Relaxed structures: R-3m Ti5Al2C3(0001) on Fm-3m MgO(100)

8 cells of Ti5Al2C3(0001) on 7 of MgO(100), with [1-210] along [011]; the film is strained by −2.3% and −3.3% in the plane and +1.6% along its normal. The learned potential PET-MAD placed the film on the substrate, for up to three pairs of terminations. DFT then relaxed up to 6 Å on each side of the interface, with the rest of the substrate held and the rest of the film rigid, and the same atoms of each slab alone.

The interface (16 Al, 24 C, 63 Mg, 63 O and 40 Ti atoms), relaxed in r2SCAN+rVV10:
206
Lattice="2.9591 0 0 0 20.7135 0 0 0 48" pbc="T T F"
Mg 2.956 0 7.349
O 1.477 1.479 7.333
Mg 2.956 2.959 7.349
O 1.477 4.438 7.333
Mg 2.956 5.918 7.349
O 1.477 7.397 7.333
Mg 2.956 8.877 7.349
O 1.477 10.356 7.333
Mg 2.956 11.836 7.349
O 1.477 13.316 7.333
Mg 2.956 14.795 7.349
O 1.477 16.275 7.333
Mg 2.956 17.754 7.349
O 1.477 19.234 7.333
Mg 1.477 1.479 9.437
Mg 1.477 4.439 9.437
Mg 1.477 7.397 9.437
Mg 1.477 10.357 9.437
Mg 1.477 13.316 9.437
Mg 1.477 16.275 9.437
Mg 1.477 19.234 9.437
O 2.956 0 9.456
O 2.956 2.958 9.456
O 2.956 5.918 9.456
O 2.956 8.877 9.456
O 2.956 11.836 9.456
O 2.956 14.795 9.456
O 2.956 17.754 9.456
Mg 2.957 0 11.532
O 1.478 1.479 11.549
Mg 2.957 2.959 11.532
O 1.478 4.438 11.549
Mg 2.957 5.918 11.532
O 1.478 7.397 11.549
Mg 2.957 8.877 11.532
O 1.478 10.356 11.549
Mg 2.957 11.836 11.532
O 1.478 13.315 11.549
Mg 2.957 14.795 11.532
O 1.478 16.274 11.549
Mg 2.957 17.754 11.532
O 1.478 19.233 11.549
O 0 0 13.632
Mg 1.48 1.48 13.632
O 0 2.959 13.632
Mg 1.48 4.439 13.632
O 0 5.918 13.632
Mg 1.48 7.398 13.632
O 0 8.877 13.632
Mg 1.48 10.357 13.632
O 0 11.836 13.632
Mg 1.48 13.316 13.632
O 0 14.795 13.632
Mg 1.48 16.275 13.632
O 0 17.754 13.632
Mg 1.48 19.234 13.632
Mg 0 0 15.724
O 1.48 1.48 15.724
Mg 0 2.959 15.724
O 1.48 4.439 15.724
Mg 0 5.918 15.724
O 1.48 7.398 15.724
Mg 0 8.877 15.724
O 1.48 10.357 15.724
Mg 0 11.836 15.724
O 1.48 13.316 15.724
Mg 0 14.795 15.724
O 1.48 16.275 15.724
Mg 0 17.754 15.724
O 1.48 19.234 15.724
O 0 0 17.817
Mg 1.48 1.48 17.817
O 0 2.959 17.817
Mg 1.48 4.439 17.817
O 0 5.918 17.817
Mg 1.48 7.398 17.817
O 0 8.877 17.817
Mg 1.48 10.357 17.817
O 0 11.836 17.817
Mg 1.48 13.316 17.817
O 0 14.795 17.817
Mg 1.48 16.275 17.817
O 0 17.754 17.817
Mg 1.48 19.234 17.817
Mg 0.001 0.008 19.907
O 1.48 1.478 19.895
Mg 0.001 2.95 19.899
O 1.48 4.417 19.888
Mg 0 5.882 19.894
O 1.48 7.371 19.881
Mg 0 8.83 19.908
O 1.48 10.366 19.933
Mg 0.001 11.811 19.934
Mg 0.001 14.804 19.94
Mg 0.001 17.779 19.933
O 1.48 19.234 19.899
O 1.48 13.312 19.961
O 1.48 16.244 19.96
O 0.001 8.79 21.949
O 0.001 0.033 21.985
Mg 1.481 1.487 21.993
O 0.001 2.95 21.991
Mg 1.48 4.405 21.996
O 0.001 5.843 21.966
Mg 1.48 7.304 21.974
Mg 1.48 10.24 22.021
Mg 1.481 13.288 22.018
O 0.001 17.799 21.991
Mg 1.481 19.284 22.022
O 0.001 11.839 22.148
Mg 1.481 16.352 22.076
O 0.002 14.736 22.21
O 1.481 7.211 24.024
O 1.48 10.081 24.017
Mg 0.002 0.11 24.132
O 1.481 1.529 24.107
Mg 0.001 2.924 24.102
Mg 0.001 5.823 24.135
Mg 0.001 8.595 24.107
O 1.482 16.496 24.08
O 1.481 19.377 24.11
O 1.48 4.368 24.17
Mg 0.002 17.933 24.187
Mg 0.001 11.363 24.291
Mg 0.003 15.152 24.321
O 1.485 14.173 25.491
Ti 1.486 1.582 26.704
Ti 1.486 6.914 26.74
Ti 0.007 4.269 26.802
Ti 0.008 9.479 26.94
Ti 1.486 12.061 26.879
Ti 0.006 14.527 26.936
Ti 1.486 17.082 26.864
Ti 0.007 19.669 26.864
C 0.007 2.489 27.84
C 1.487 5.124 27.864
C 0.007 7.712 27.932
C 1.486 20.595 27.882
C 1.487 10.316 27.98
C 0.007 12.873 28.005
C 1.486 15.443 28.034
C 0.006 17.986 27.966
Ti 0.007 0.777 29.211
Ti 1.486 3.352 29.208
Ti 0.007 5.968 29.218
Ti 1.487 8.546 29.268
Ti 0.007 11.151 29.293
Ti 1.486 13.731 29.308
Ti 0.007 16.307 29.282
Ti 1.486 18.886 29.263
C 1.486 1.642 30.525
C 0.007 4.23 30.53
C 1.487 6.817 30.542
C 0.007 9.411 30.564
C 1.486 12.001 30.577
C 0.007 14.588 30.58
C 1.486 17.179 30.574
C 0.007 19.77 30.55
Ti 0.007 2.509 31.662
Ti 1.486 5.098 31.662
Ti 0.007 7.687 31.662
Ti 1.486 10.277 31.662
Ti 0.007 12.866 31.662
Ti 1.486 15.455 31.662
Ti 0.007 18.044 31.662
Ti 1.486 20.633 31.662
Al 0.006 0.786 33.964
Al 1.485 3.375 33.964
Al 0.006 5.965 33.964
Al 1.485 8.554 33.964
Al 0.006 11.143 33.964
Al 1.485 13.732 33.964
Al 0.006 16.321 33.964
Al 1.485 18.91 33.964
Ti 0.011 2.508 36.232
Ti 1.491 5.097 36.232
Ti 0.011 7.686 36.232
Ti 1.491 10.275 36.232
Ti 0.011 12.864 36.232
Ti 1.491 15.454 36.232
Ti 0.011 18.043 36.232
Ti 1.491 20.632 36.232
C 1.491 1.642 37.399
C 0.011 4.231 37.399
C 1.491 6.82 37.399
C 0.011 9.41 37.399
C 1.491 11.999 37.399
C 0.011 14.588 37.399
C 1.491 17.177 37.399
C 0.011 19.766 37.399
Ti 0.011 0.779 38.579
Ti 1.491 3.368 38.579
Ti 0.011 5.957 38.579
Ti 1.491 8.546 38.579
Ti 0.011 11.135 38.579
Ti 1.491 13.725 38.579
Ti 0.011 16.314 38.579
Ti 1.491 18.903 38.579
Al 0.016 2.503 40.837
Al 1.496 5.092 40.837
Al 0.016 7.681 40.837
Al 1.496 10.27 40.837
Al 0.016 12.86 40.837
Al 1.496 15.449 40.837
Al 0.016 18.038 40.837
Al 1.496 20.627 40.837

The strained slab of R-3m Ti5Al2C3(0001) alone (16 Al, 24 C and 40 Ti atoms), relaxed in r2SCAN+rVV10:
80
Lattice="2.9591 0 0 0 20.7135 0 0 0 28" pbc="T T F"
Ti 1.499 1.42 7.035
Ti 0.02 4.01 7.035
Ti 1.499 6.599 7.035
Ti 0.02 9.188 7.035
Ti 1.499 11.777 7.035
Ti 0.02 14.366 7.035
Ti 1.499 16.956 7.035
Ti 0.02 19.545 7.035
C 0.02 2.285 8.11
C 1.5 4.874 8.11
C 0.02 7.463 8.11
C 1.5 10.053 8.11
C 0.02 12.642 8.11
C 1.5 15.231 8.11
C 0.02 17.82 8.11
C 1.5 20.409 8.11
Ti 0.02 0.559 9.436
Ti 1.499 3.149 9.436
Ti 0.02 5.738 9.436
Ti 1.499 8.327 9.436
Ti 0.02 10.916 9.436
Ti 1.499 13.505 9.436
Ti 0.02 16.095 9.436
Ti 1.499 18.684 9.436
C 1.499 1.425 10.735
C 0.02 4.014 10.735
C 1.499 6.603 10.735
C 0.02 9.192 10.735
C 1.5 11.781 10.735
C 0.02 14.371 10.735
C 1.5 16.96 10.735
C 0.02 19.549 10.735
Ti 0.02 2.29 11.838
Ti 1.499 4.879 11.838
Ti 0.02 7.469 11.838
Ti 1.499 10.058 11.838
Ti 0.02 12.647 11.838
Ti 1.499 15.236 11.838
Ti 0.02 17.825 11.838
Ti 1.499 20.415 11.838
Al 0.018 0.567 14.139
Al 1.498 3.157 14.139
Al 0.018 5.746 14.139
Al 1.498 8.335 14.139
Al 0.018 10.924 14.139
Al 1.498 13.513 14.139
Al 0.018 16.102 14.139
Al 1.498 18.692 14.139
Ti 0.024 2.289 16.408
Ti 1.504 4.878 16.408
Ti 0.024 7.467 16.408
Ti 1.504 10.057 16.408
Ti 0.024 12.646 16.408
Ti 1.504 15.235 16.408
Ti 0.024 17.824 16.408
Ti 1.504 20.413 16.408
C 1.504 1.423 17.575
C 0.024 4.013 17.575
C 1.504 6.602 17.575
C 0.024 9.191 17.575
C 1.504 11.78 17.575
C 0.024 14.369 17.575
C 1.504 16.959 17.575
C 0.024 19.548 17.575
Ti 0.024 0.56 18.755
Ti 1.504 3.149 18.755
Ti 0.024 5.738 18.755
Ti 1.504 8.328 18.755
Ti 0.024 10.917 18.755
Ti 1.504 13.506 18.755
Ti 0.024 16.095 18.755
Ti 1.504 18.684 18.755
Al 0.029 2.284 21.013
Al 1.508 4.873 21.013
Al 0.029 7.462 21.013
Al 1.508 10.052 21.013
Al 0.029 12.641 21.013
Al 1.508 15.23 21.013
Al 0.029 17.819 21.013
Al 1.508 20.408 21.013

The interface (16 Al, 24 C, 63 Mg, 63 O and 40 Ti atoms), relaxed in r2SCAN+rVV10:
206
Lattice="2.9591 0 0 0 20.7135 0 0 0 48" pbc="T T F"
Mg 2.956 0 7.235
O 1.477 1.479 7.219
Mg 2.956 2.959 7.235
O 1.477 4.438 7.219
Mg 2.956 5.918 7.235
O 1.477 7.397 7.219
Mg 2.956 8.877 7.235
O 1.477 10.356 7.219
Mg 2.956 11.836 7.235
O 1.477 13.316 7.219
Mg 2.956 14.795 7.235
O 1.477 16.275 7.219
Mg 2.956 17.754 7.235
O 1.477 19.234 7.219
O 2.956 0 9.342
Mg 1.477 1.479 9.323
O 2.956 2.958 9.342
Mg 1.477 4.439 9.323
O 2.956 5.918 9.342
Mg 1.477 7.397 9.323
O 2.956 8.877 9.342
Mg 1.477 10.357 9.323
O 2.956 11.836 9.342
Mg 1.477 13.316 9.323
O 2.956 14.795 9.342
Mg 1.477 16.275 9.323
O 2.956 17.754 9.342
Mg 1.477 19.234 9.323
Mg 2.957 0 11.417
O 1.478 1.479 11.435
Mg 2.957 2.959 11.417
O 1.478 4.438 11.435
Mg 2.957 5.918 11.417
O 1.478 7.397 11.435
Mg 2.957 8.877 11.417
O 1.478 10.356 11.435
Mg 2.957 11.836 11.417
O 1.478 13.315 11.435
Mg 2.957 14.795 11.417
O 1.478 16.274 11.435
Mg 2.957 17.754 11.417
O 1.478 19.233 11.435
O 0 0 13.518
Mg 1.48 1.48 13.518
O 0 2.959 13.518
Mg 1.48 4.439 13.518
O 0 5.918 13.518
Mg 1.48 7.398 13.518
O 0 8.877 13.518
Mg 1.48 10.357 13.518
O 0 11.836 13.518
Mg 1.48 13.316 13.518
O 0 14.795 13.518
Mg 1.48 16.275 13.518
O 0 17.754 13.518
Mg 1.48 19.234 13.518
Mg 0 0 15.61
O 1.48 1.48 15.61
Mg 0 2.959 15.61
O 1.48 4.439 15.61
Mg 0 5.918 15.61
O 1.48 7.398 15.61
Mg 0 8.877 15.61
O 1.48 10.357 15.61
Mg 0 11.836 15.61
O 1.48 13.316 15.61
Mg 0 14.795 15.61
O 1.48 16.275 15.61
Mg 0 17.754 15.61
O 1.48 19.234 15.61
O 0 0 17.702
Mg 1.48 1.48 17.702
O 0 2.959 17.702
Mg 1.48 4.439 17.702
O 0 5.918 17.702
Mg 1.48 7.398 17.702
O 0 8.877 17.702
Mg 1.48 10.357 17.702
O 0 11.836 17.702
Mg 1.48 13.316 17.702
O 0 14.795 17.702
Mg 1.48 16.275 17.702
O 0 17.754 17.702
Mg 1.48 19.234 17.702
Mg 0 0.002 19.8
O 1.48 1.472 19.773
Mg 0 2.96 19.792
O 1.48 4.45 19.775
Mg 0 5.918 19.803
O 1.48 7.432 19.806
Mg 0 8.877 19.806
O 1.48 10.37 19.805
Mg 0 11.836 19.81
O 1.48 13.316 19.829
Mg 0 14.801 19.811
O 1.48 16.264 19.804
Mg 0 17.756 19.805
O 1.48 19.203 19.802
O 0 2.961 21.845
Mg 1.48 1.478 21.876
Mg 1.48 4.442 21.878
O 0 5.94 21.856
Mg 1.48 7.396 21.918
Mg 1.48 10.363 21.885
Mg 1.48 13.323 21.929
O 0 14.832 21.945
Mg 1.48 16.275 21.891
Mg 1.48 19.242 21.91
O 0 20.696 21.85
O 0 8.95 21.963
O 0 11.804 21.954
O 0 17.692 21.955
O 1.48 1.474 23.921
O 1.48 4.444 23.925
O 1.48 7.407 23.936
O 1.48 13.326 23.924
O 1.48 19.236 23.931
Mg 0 0.021 23.989
Mg 0 2.959 23.956
Mg 0 5.895 23.993
Mg 0 8.805 24.116
Mg 0 11.913 24.101
Mg 0 14.741 24.104
Mg 0 17.834 24.096
O 1.48 16.237 24.407
O 1.48 10.411 24.452
Al 1.48 10.49 26.5
Al 1.48 16.08 26.488
Al 0.001 13.264 26.854
Al 1.481 0.468 26.978
Al 1.481 5.474 27.008
Al 0.001 7.945 26.994
Al 0.001 18.596 26.965
Al 0.001 2.955 27.09
Ti 0.001 9.822 29.041
Ti 1.481 12.402 29.032
Ti 0.001 15.056 28.972
Ti 1.481 17.634 29.105
Ti 1.481 2.078 29.247
Ti 0.001 4.657 29.24
Ti 1.481 7.217 29.2
Ti 0.001 20.226 29.188
C 0.001 11.56 30.226
C 1.481 14.159 30.173
C 1.481 8.991 30.277
C 0.001 16.738 30.253
C 1.481 19.327 30.338
C 0.001 1.208 30.404
C 1.481 3.801 30.413
C 0.001 6.392 30.392
Ti 1.481 10.719 31.413
Ti 0.001 13.303 31.369
Ti 1.481 15.852 31.395
Ti 1.481 0.321 31.53
Ti 1.481 5.536 31.545
Ti 0.001 8.153 31.475
Ti 0.001 18.44 31.471
Ti 0.001 2.933 31.554
Al 1.48 2.069 33.772
Al 0.001 4.658 33.772
Al 1.48 7.247 33.772
Al 0.001 9.836 33.772
Al 1.48 12.426 33.772
Al 0.001 15.015 33.772
Al 1.48 17.604 33.772
Al 0.001 20.193 33.772
Ti 1.482 0.343 36.074
Ti 0.002 2.932 36.074
Ti 1.482 5.521 36.074
Ti 0.002 8.111 36.074
Ti 1.482 10.7 36.074
Ti 0.002 13.289 36.074
Ti 1.482 15.878 36.074
Ti 0.002 18.467 36.074
C 0.002 1.209 37.186
C 1.482 3.798 37.186
C 0.002 6.387 37.186
C 1.482 8.976 37.186
C 0.002 11.565 37.186
C 1.482 14.155 37.186
C 0.002 16.744 37.186
C 1.482 19.333 37.186
Ti 1.482 2.074 38.487
Ti 0.002 4.663 38.487
Ti 1.482 7.252 38.487
Ti 0.002 9.841 38.487
Ti 1.482 12.43 38.487
Ti 0.002 15.02 38.487
Ti 1.482 17.609 38.487
Ti 0.002 20.198 38.487
C 1.481 0.347 39.819
C 0.002 2.936 39.819
C 1.481 5.525 39.819
C 0.002 8.115 39.819
C 1.481 10.704 39.819
C 0.002 13.293 39.819
C 1.481 15.882 39.819
C 0.002 18.471 39.819
Ti 0.001 1.213 40.926
Ti 1.481 3.802 40.926
Ti 0.001 6.392 40.926
Ti 1.481 8.981 40.926
Ti 0.001 11.57 40.926
Ti 1.481 14.159 40.926
Ti 0.001 16.748 40.926
Ti 1.481 19.337 40.926

The strained slab of R-3m Ti5Al2C3(0001) alone (16 Al, 24 C and 40 Ti atoms), relaxed in r2SCAN+rVV10:
80
Lattice="2.9591 0 0 0 20.7135 0 0 0 28" pbc="T T F"
Al 1.481 0.376 6.98
Al 0.001 2.966 6.98
Al 1.481 5.555 6.98
Al 0.001 8.144 6.98
Al 1.481 10.733 6.979
Al 0.001 13.323 6.98
Al 1.481 15.912 6.979
Al 0.001 18.5 6.98
Ti 1.48 2.101 9.231
Ti 0.001 4.69 9.231
Ti 1.48 7.279 9.231
Ti 0.001 9.869 9.231
Ti 1.48 12.458 9.231
Ti 0.001 15.047 9.231
Ti 1.48 17.636 9.231
Ti 0.001 20.225 9.231
C 0.001 1.237 10.41
C 1.48 3.826 10.41
C 0.001 6.415 10.41
C 1.48 9.004 10.41
C 0.001 11.593 10.41
C 1.48 14.183 10.41
C 0.001 16.772 10.41
C 1.48 19.361 10.41
Ti 1.48 0.372 11.568
Ti 0.001 2.961 11.568
Ti 1.48 5.55 11.568
Ti 0.001 8.139 11.568
Ti 1.48 10.729 11.568
Ti 0.001 13.318 11.568
Ti 1.48 15.907 11.568
Ti 0.001 18.496 11.568
Al 1.479 2.095 13.861
Al 0 4.684 13.861
Al 1.479 7.274 13.861
Al 0 9.863 13.861
Al 1.479 12.452 13.861
Al 0 15.041 13.861
Al 1.479 17.63 13.861
Al 0 20.219 13.861
Ti 1.481 0.369 16.163
Ti 0.001 2.958 16.163
Ti 1.481 5.548 16.163
Ti 0.001 8.137 16.163
Ti 1.481 10.726 16.163
Ti 0.001 13.315 16.163
Ti 1.481 15.905 16.163
Ti 0.001 18.494 16.163
C 0.001 1.235 17.275
C 1.481 3.824 17.275
C 0.001 6.413 17.275
C 1.481 9.002 17.275
C 0.001 11.592 17.275
C 1.481 14.181 17.275
C 0.001 16.77 17.275
C 1.481 19.359 17.275
Ti 1.481 2.1 18.576
Ti 0.001 4.689 18.576
Ti 1.481 7.278 18.576
Ti 0.001 9.867 18.576
Ti 1.481 12.457 18.576
Ti 0.001 15.046 18.576
Ti 1.481 17.635 18.576
Ti 0.001 20.224 18.576
C 1.48 0.373 19.907
C 0.001 2.962 19.907
C 1.48 5.552 19.907
C 0.001 8.141 19.907
C 1.48 10.73 19.907
C 0.001 13.319 19.907
C 1.48 15.908 19.907
C 0.001 18.498 19.907
Ti 0 1.239 21.015
Ti 1.48 3.829 21.015
Ti 0 6.418 21.015
Ti 1.48 9.007 21.015
Ti 0 11.596 21.015
Ti 1.48 14.185 21.015
Ti 0 16.774 21.015
Ti 1.48 19.364 21.015

The interface (16 Al, 24 C, 63 Mg, 63 O and 40 Ti atoms), relaxed in r2SCAN+rVV10:
206
Lattice="2.9591 0 0 0 20.7135 0 0 0 48" pbc="T T F"
Mg 2.956 0 7.235
O 1.477 1.479 7.219
Mg 2.956 2.959 7.235
O 1.477 4.438 7.219
Mg 2.956 5.918 7.235
O 1.477 7.397 7.219
Mg 2.956 8.877 7.235
O 1.477 10.356 7.219
Mg 2.956 11.836 7.235
O 1.477 13.316 7.219
Mg 2.956 14.795 7.235
O 1.477 16.275 7.219
Mg 2.956 17.754 7.235
O 1.477 19.234 7.219
O 2.956 0 9.342
Mg 1.477 1.479 9.323
O 2.956 2.958 9.342
Mg 1.477 4.439 9.323
O 2.956 5.918 9.342
Mg 1.477 7.397 9.323
O 2.956 8.877 9.342
Mg 1.477 10.357 9.323
O 2.956 11.836 9.342
Mg 1.477 13.316 9.323
O 2.956 14.795 9.342
Mg 1.477 16.275 9.323
O 2.956 17.754 9.342
Mg 1.477 19.234 9.323
Mg 2.957 0 11.418
O 1.478 1.479 11.435
Mg 2.957 2.959 11.418
O 1.478 4.438 11.435
Mg 2.957 5.918 11.418
O 1.478 7.397 11.435
Mg 2.957 8.877 11.418
O 1.478 10.356 11.435
Mg 2.957 11.836 11.418
O 1.478 13.315 11.435
Mg 2.957 14.795 11.418
O 1.478 16.274 11.435
Mg 2.957 17.754 11.418
O 1.478 19.233 11.435
O 0 0 13.518
Mg 1.48 1.48 13.518
O 0 2.959 13.518
Mg 1.48 4.439 13.518
O 0 5.918 13.518
Mg 1.48 7.398 13.518
O 0 8.877 13.518
Mg 1.48 10.357 13.518
O 0 11.836 13.518
Mg 1.48 13.316 13.518
O 0 14.795 13.518
Mg 1.48 16.275 13.518
O 0 17.754 13.518
Mg 1.48 19.234 13.518
Mg 0 0 15.61
O 1.48 1.48 15.61
Mg 0 2.959 15.61
O 1.48 4.439 15.61
Mg 0 5.918 15.61
O 1.48 7.398 15.61
Mg 0 8.877 15.61
O 1.48 10.357 15.61
Mg 0 11.836 15.61
O 1.48 13.316 15.61
Mg 0 14.795 15.61
O 1.48 16.275 15.61
Mg 0 17.754 15.61
O 1.48 19.234 15.61
O 0 0 17.703
Mg 1.48 1.48 17.703
O 0 2.959 17.703
Mg 1.48 4.439 17.703
O 0 5.918 17.703
Mg 1.48 7.398 17.703
O 0 8.877 17.703
Mg 1.48 10.357 17.703
O 0 11.836 17.703
Mg 1.48 13.316 17.703
O 0 14.795 17.703
Mg 1.48 16.275 17.703
O 0 17.754 17.703
Mg 1.48 19.234 17.703
Mg 0 0 19.803
O 1.48 1.443 19.811
Mg 0 2.959 19.802
O 1.48 4.427 19.778
Mg 0 5.918 19.789
O 1.48 7.407 19.776
Mg 0 8.877 19.798
O 1.48 10.39 19.806
Mg 0 11.835 19.803
O 1.48 13.328 19.808
Mg 0 14.791 19.81
O 1.48 16.275 19.836
Mg 0 17.752 19.809
O 1.48 19.219 19.809
O 0 5.918 21.845
Mg 1.48 1.481 21.918
O 0 2.936 21.859
Mg 1.48 4.436 21.874
Mg 1.48 7.402 21.872
O 0 8.898 21.853
Mg 1.48 10.352 21.911
Mg 1.48 13.317 21.887
Mg 1.48 16.268 21.937
Mg 1.48 19.226 21.879
O 0 11.903 21.964
O 0.001 14.759 21.957
O 0.001 17.787 21.965
O 0.001 20.637 21.974
O 1.48 1.471 23.941
O 1.48 4.436 23.925
Mg 0 5.921 23.947
O 1.48 7.407 23.923
O 1.48 10.358 23.938
O 1.48 16.265 23.937
Mg 0.001 2.985 23.987
Mg 0.001 8.858 23.984
Mg 0.001 0.075 24.122
Mg 0 11.759 24.104
Mg 0.001 14.849 24.114
Mg 0.001 17.674 24.113
O 1.481 13.356 24.44
O 1.482 19.17 24.489
Al 1.483 13.516 26.511
Al 1.483 19.112 26.516
Al 0.009 16.284 26.902
Al 0.007 0.893 27.008
Al 1.486 3.362 26.996
Al 1.486 8.402 26.964
Al 0.007 10.999 26.981
Al 0.007 5.897 27.067
Ti 0.007 14.524 29.073
Ti 1.487 17.155 29.12
Ti 0.007 19.743 29.107
Ti 1.486 1.628 29.216
Ti 0.007 4.194 29.23
Ti 1.487 6.78 29.233
Ti 0.007 9.352 29.196
Ti 1.486 11.947 29.156
C 1.486 15.409 30.212
C 0.007 18.013 30.239
C 0.007 2.472 30.33
C 1.487 5.057 30.332
C 0.007 7.646 30.329
C 1.486 10.236 30.294
C 0.007 12.828 30.258
C 1.486 20.585 30.263
Ti 0.007 16.275 31.546
Ti 0.007 0.731 31.583
Ti 1.487 3.331 31.607
Ti 0.007 5.923 31.608
Ti 1.487 8.518 31.6
Ti 0.007 11.108 31.58
Ti 1.486 13.698 31.552
Ti 1.487 18.866 31.556
C 1.487 1.609 32.88
C 0.007 4.199 32.88
C 1.487 6.788 32.88
C 0.007 9.377 32.88
C 1.487 11.966 32.88
C 0.007 14.555 32.88
C 1.487 17.144 32.88
C 0.007 19.734 32.88
Ti 0.006 2.474 33.997
Ti 1.486 5.063 33.997
Ti 0.006 7.652 33.997
Ti 1.486 10.241 33.997
Ti 0.006 12.83 33.997
Ti 1.486 15.42 33.997
Ti 0.006 18.009 33.997
Ti 1.486 20.598 33.997
Al 0.005 0.751 36.298
Al 1.484 3.34 36.298
Al 0.005 5.929 36.298
Al 1.484 8.518 36.298
Al 0.005 11.108 36.298
Al 1.484 13.697 36.298
Al 0.005 16.286 36.298
Al 1.484 18.875 36.298
Ti 0.009 2.471 38.572
Ti 1.488 5.06 38.572
Ti 0.009 7.649 38.572
Ti 1.488 10.239 38.572
Ti 0.009 12.828 38.572
Ti 1.488 15.417 38.572
Ti 0.009 18.006 38.572
Ti 1.488 20.595 38.572
C 1.488 1.605 39.739
C 0.008 4.194 39.739
C 1.488 6.783 39.739
C 0.008 9.372 39.739
C 1.488 11.961 39.739
C 0.008 14.55 39.739
C 1.488 17.14 39.739
C 0.008 19.729 39.739
Ti 0.006 0.741 40.92
Ti 1.486 3.33 40.92
Ti 0.006 5.919 40.92
Ti 1.486 8.508 40.92
Ti 0.006 11.098 40.92
Ti 1.486 13.687 40.92
Ti 0.006 16.276 40.92
Ti 1.486 18.865 40.92

The strained slab of R-3m Ti5Al2C3(0001) alone (16 Al, 24 C and 40 Ti atoms), relaxed in r2SCAN+rVV10:
80
Lattice="2.9591 0 0 0 20.7135 0 0 0 28" pbc="T T F"
Al 0.012 0.709 6.997
Al 1.492 3.298 6.997
Al 0.013 5.887 6.997
Al 1.492 8.476 6.997
Al 0.013 11.065 6.997
Al 1.492 13.655 6.997
Al 0.012 16.244 6.998
Al 1.492 18.833 6.997
Ti 1.492 1.573 9.266
Ti 0.012 4.162 9.266
Ti 1.492 6.751 9.266
Ti 0.012 9.34 9.266
Ti 1.492 11.93 9.266
Ti 0.012 14.519 9.266
Ti 1.492 17.108 9.266
Ti 0.012 19.697 9.266
C 0.012 2.438 10.381
C 1.492 5.028 10.381
C 0.012 7.617 10.381
C 1.492 10.206 10.381
C 0.012 12.795 10.381
C 1.492 15.384 10.381
C 0.012 17.974 10.381
C 1.492 20.563 10.381
Ti 0.012 0.714 11.676
Ti 1.492 3.303 11.676
Ti 0.012 5.893 11.676
Ti 1.492 8.482 11.676
Ti 0.012 11.071 11.676
Ti 1.492 13.66 11.676
Ti 0.012 16.249 11.676
Ti 1.492 18.838 11.676
C 1.492 1.58 12.977
C 0.012 4.169 12.977
C 1.492 6.758 12.977
C 0.012 9.347 12.977
C 1.492 11.936 12.977
C 0.012 14.525 12.977
C 1.492 17.115 12.977
C 0.012 19.704 12.977
Ti 0.011 2.444 14.093
Ti 1.491 5.033 14.093
Ti 0.011 7.622 14.093
Ti 1.491 10.212 14.093
Ti 0.011 12.801 14.093
Ti 1.491 15.39 14.093
Ti 0.011 17.979 14.093
Ti 1.491 20.568 14.093
Al 0.01 0.721 16.395
Al 1.49 3.31 16.395
Al 0.01 5.9 16.395
Al 1.49 8.489 16.395
Al 0.01 11.078 16.395
Al 1.49 13.667 16.395
Al 0.01 16.256 16.395
Al 1.49 18.846 16.395
Ti 0.014 2.441 18.668
Ti 1.493 5.031 18.668
Ti 0.014 7.62 18.668
Ti 1.493 10.209 18.668
Ti 0.014 12.798 18.668
Ti 1.493 15.387 18.668
Ti 0.014 17.977 18.668
Ti 1.493 20.566 18.668
C 1.493 1.575 19.835
C 0.013 4.164 19.835
C 1.493 6.753 19.835
C 0.013 9.342 19.835
C 1.493 11.931 19.835
C 0.013 14.521 19.835
C 1.493 17.11 19.835
C 0.013 19.699 19.835
Ti 0.012 0.711 21.017
Ti 1.491 3.3 21.017
Ti 0.012 5.89 21.017
Ti 1.491 8.479 21.017
Ti 0.012 11.068 21.017
Ti 1.491 13.657 21.017
Ti 0.012 16.246 21.017
Ti 1.491 18.835 21.017
